Relaxed structures: Im-3m Na(100) on Im-3m Li(100)

9 cells of Na(100) on 13 of Li(100), with [010] along [02-3]; the film is strained by −0.2% and −0.2% in the plane and +0.7% along its normal. The learned potential PET-MAD placed the film on the substrate, for up to three pairs of terminations. DFT then relaxed up to 6 Å on each side of the interface, with the rest of the substrate held and the rest of the film rigid, and the same atoms of each slab alone.

The interface (Li91Na54), relaxed in r2SCAN+rVV10:
145
Lattice="-10.4216 -6.9478 0 6.9478 -10.4216 0 0 0 35.84" pbc="T T F"
Li -3.473 -17.356 6.545
Li -3.473 -13.882 6.545
Li 0.001 -13.882 6.545
Li -6.947 -10.408 6.545
Li -3.473 -10.408 6.545
Li 0.001 -10.408 6.545
Li 3.475 -10.408 6.545
Li -6.947 -6.934 6.545
Li -3.473 -6.934 6.545
Li 0.001 -6.934 6.545
Li 3.475 -6.934 6.545
Li -3.473 -3.46 6.545
Li 0.001 -3.46 6.545
Li -1.736 -15.621 8.394
Li -5.209 -12.147 8.394
Li -1.736 -12.147 8.394
Li 1.738 -12.147 8.394
Li -8.683 -8.673 8.394
Li -5.21 -8.673 8.394
Li -1.736 -8.673 8.394
Li 1.738 -8.673 8.394
Li 5.212 -8.673 8.394
Li -5.21 -5.199 8.394
Li -1.736 -5.199 8.394
Li 1.738 -5.199 8.394
Li -1.736 -1.726 8.394
Li -3.474 -17.365 10.071
Li -3.474 -13.891 10.071
Li 0 -13.891 10.071
Li -6.948 -10.417 10.071
Li -3.474 -10.417 10.071
Li 0 -10.417 10.071
Li 3.474 -10.417 10.071
Li -6.948 -6.944 10.071
Li -3.474 -6.944 10.071
Li 0 -6.944 10.071
Li 3.474 -6.944 10.071
Li -3.474 -3.47 10.071
Li 0 -3.47 10.071
Li -1.737 -15.633 11.757
Li -5.211 -12.159 11.757
Li -1.737 -12.159 11.757
Li 1.737 -12.159 11.757
Li -8.685 -8.685 11.757
Li -5.211 -8.685 11.757
Li -1.737 -8.685 11.757
Li 1.737 -8.685 11.757
Li 5.211 -8.685 11.757
Li -5.211 -5.211 11.757
Li -1.737 -5.211 11.757
Li 1.737 -5.211 11.757
Li -1.737 -1.737 11.757
Li 0.12 -13.823 13.423
Li -3.552 -6.963 13.356
Li 0.054 -3.543 13.37
Li -3.471 -13.855 13.492
Li -3.505 -10.472 13.46
Li 3.484 -10.514 13.471
Li -6.905 -10.327 13.458
Li 0.004 -10.307 13.476
Li -7.021 -7.081 13.485
Li 0.116 -7.017 13.485
Li 3.345 -7.006 13.47
Li -10.375 -6.923 13.469
Li -3.564 -3.417 13.46
Li -1.782 -5.263 14.82
Li -1.567 -15.519 14.975
Li 5.133 -8.687 15.042
Li -1.56 -1.828 15.027
Li -5.384 -12.204 15.056
Li -1.579 -12.117 15.143
Li -1.886 -8.636 15.066
Li -5.324 -5.347 15.098
Li -5.126 -8.615 15.246
Li 1.857 -5.068 15.172
Li 1.592 -11.967 15.303
Li -8.799 -8.848 15.282
Li 1.893 -8.952 15.419
Li 0.167 -6.949 16.513
Li -3.64 -3.477 16.498
Li -3.276 -16.967 16.64
Li -3.512 -13.903 16.699
Li -3.563 -10.772 16.696
Li -3.249 -6.646 16.806
Li -0.419 -3.904 16.826
Li 0 -13.977 16.908
Li 3.499 -6.956 16.95
Li 4.13 -10.732 16.987
Li -7.141 -7.102 16.986
Li -6.742 -10.292 17.059
Li -0.579 -9.937 17.224
Na 1.715 -11.357 18.7
Na 0.33 -1.645 18.797
Na -4.072 -8.883 18.905
Na -5.475 -5.489 18.933
Na 1.869 -4.984 18.887
Na -1.818 -12.571 19.008
Na 5.292 -8.554 19.004
Na -1.122 -6.886 19.185
Na -2.656 -3.639 19.264
Na -5.114 -12.146 19.88
Na -1.939 -15.895 20.093
Na 2.056 -8.098 20.271
Na -7.079 -8.789 20.541
Na -1.203 -9.935 20.934
Na 4.523 -11.173 21.035
Na 1.022 -13.458 21.211
Na -0.113 -4.12 21.439
Na -3.534 -6.501 21.502
Na 5.173 -8.114 22.746
Na -2.084 -12.969 22.801
Na 2.955 -4.924 22.799
Na -4.252 -9.645 22.858
Na 0.577 -1.101 22.917
Na 1.654 -10.499 23.023
Na -0.5 -7.185 23.049
Na -6.609 -6.004 22.995
Na -3.05 -3.536 23.176
Na -2.413 -15.789 25.082
Na 1.061 -13.473 25.082
Na -4.729 -12.316 25.082
Na 4.535 -11.157 25.082
Na -1.255 -9.999 25.082
Na -7.045 -8.842 25.082
Na 2.219 -7.684 25.082
Na -3.571 -6.526 25.082
Na -0.097 -4.21 25.082
Na -1.843 -12.905 27.174
Na 1.631 -10.589 27.174
Na -4.159 -9.431 27.174
Na 5.105 -8.273 27.174
Na -0.685 -7.115 27.174
Na -6.475 -5.957 27.174
Na 2.789 -4.799 27.174
Na -3.001 -3.641 27.174
Na 0.473 -1.325 27.174
Na -2.421 -15.797 29.295
Na 1.053 -13.481 29.295
Na -4.737 -12.323 29.295
Na 4.527 -11.166 29.295
Na -1.263 -10.008 29.295
Na -7.053 -8.85 29.295
Na 2.211 -7.692 29.295
Na -3.579 -6.534 29.295
Na -0.105 -4.218 29.295

The strained slab of Im-3m Na(100) alone (Na54), relaxed in r2SCAN+rVV10:
54
Lattice="-10.4216 -6.9478 0 6.9478 -10.4216 0 0 0 24" pbc="T T F"
Na -1.847 -12.885 6.736
Na 1.639 -10.569 6.729
Na -4.154 -9.425 6.742
Na 5.112 -8.263 6.741
Na -0.684 -7.106 6.741
Na -6.463 -5.957 6.718
Na 2.8 -4.797 6.738
Na -2.987 -3.636 6.732
Na 0.476 -1.328 6.731
Na -2.41 -15.794 8.893
Na 1.059 -13.476 8.884
Na -4.738 -12.316 8.907
Na 4.531 -11.159 8.894
Na -1.258 -10.005 8.901
Na -7.049 -8.833 8.902
Na 2.216 -7.687 8.904
Na -3.582 -6.523 8.9
Na -0.092 -4.209 8.902
Na -1.836 -12.901 10.973
Na 1.637 -10.585 10.973
Na -4.152 -9.422 10.976
Na 5.117 -8.268 10.972
Na -0.68 -7.108 10.972
Na -6.472 -5.936 10.983
Na 2.795 -4.789 10.976
Na -2.993 -3.631 10.973
Na 0.477 -1.313 10.975
Na -2.413 -15.789 13.069
Na 1.061 -13.473 13.069
Na -4.729 -12.316 13.069
Na 4.535 -11.157 13.069
Na -1.255 -9.999 13.069
Na -7.045 -8.842 13.069
Na 2.219 -7.684 13.069
Na -3.571 -6.526 13.069
Na -0.097 -4.21 13.069
Na -1.843 -12.905 15.162
Na 1.631 -10.589 15.162
Na -4.159 -9.431 15.162
Na 5.105 -8.273 15.162
Na -0.685 -7.115 15.162
Na -6.475 -5.957 15.162
Na 2.789 -4.799 15.162
Na -3.001 -3.641 15.162
Na 0.473 -1.325 15.162
Na -2.421 -15.797 17.282
Na 1.053 -13.481 17.282
Na -4.737 -12.323 17.282
Na 4.527 -11.166 17.282
Na -1.263 -10.008 17.282
Na -7.053 -8.85 17.282
Na 2.211 -7.692 17.282
Na -3.579 -6.534 17.282
Na -0.105 -4.218 17.282
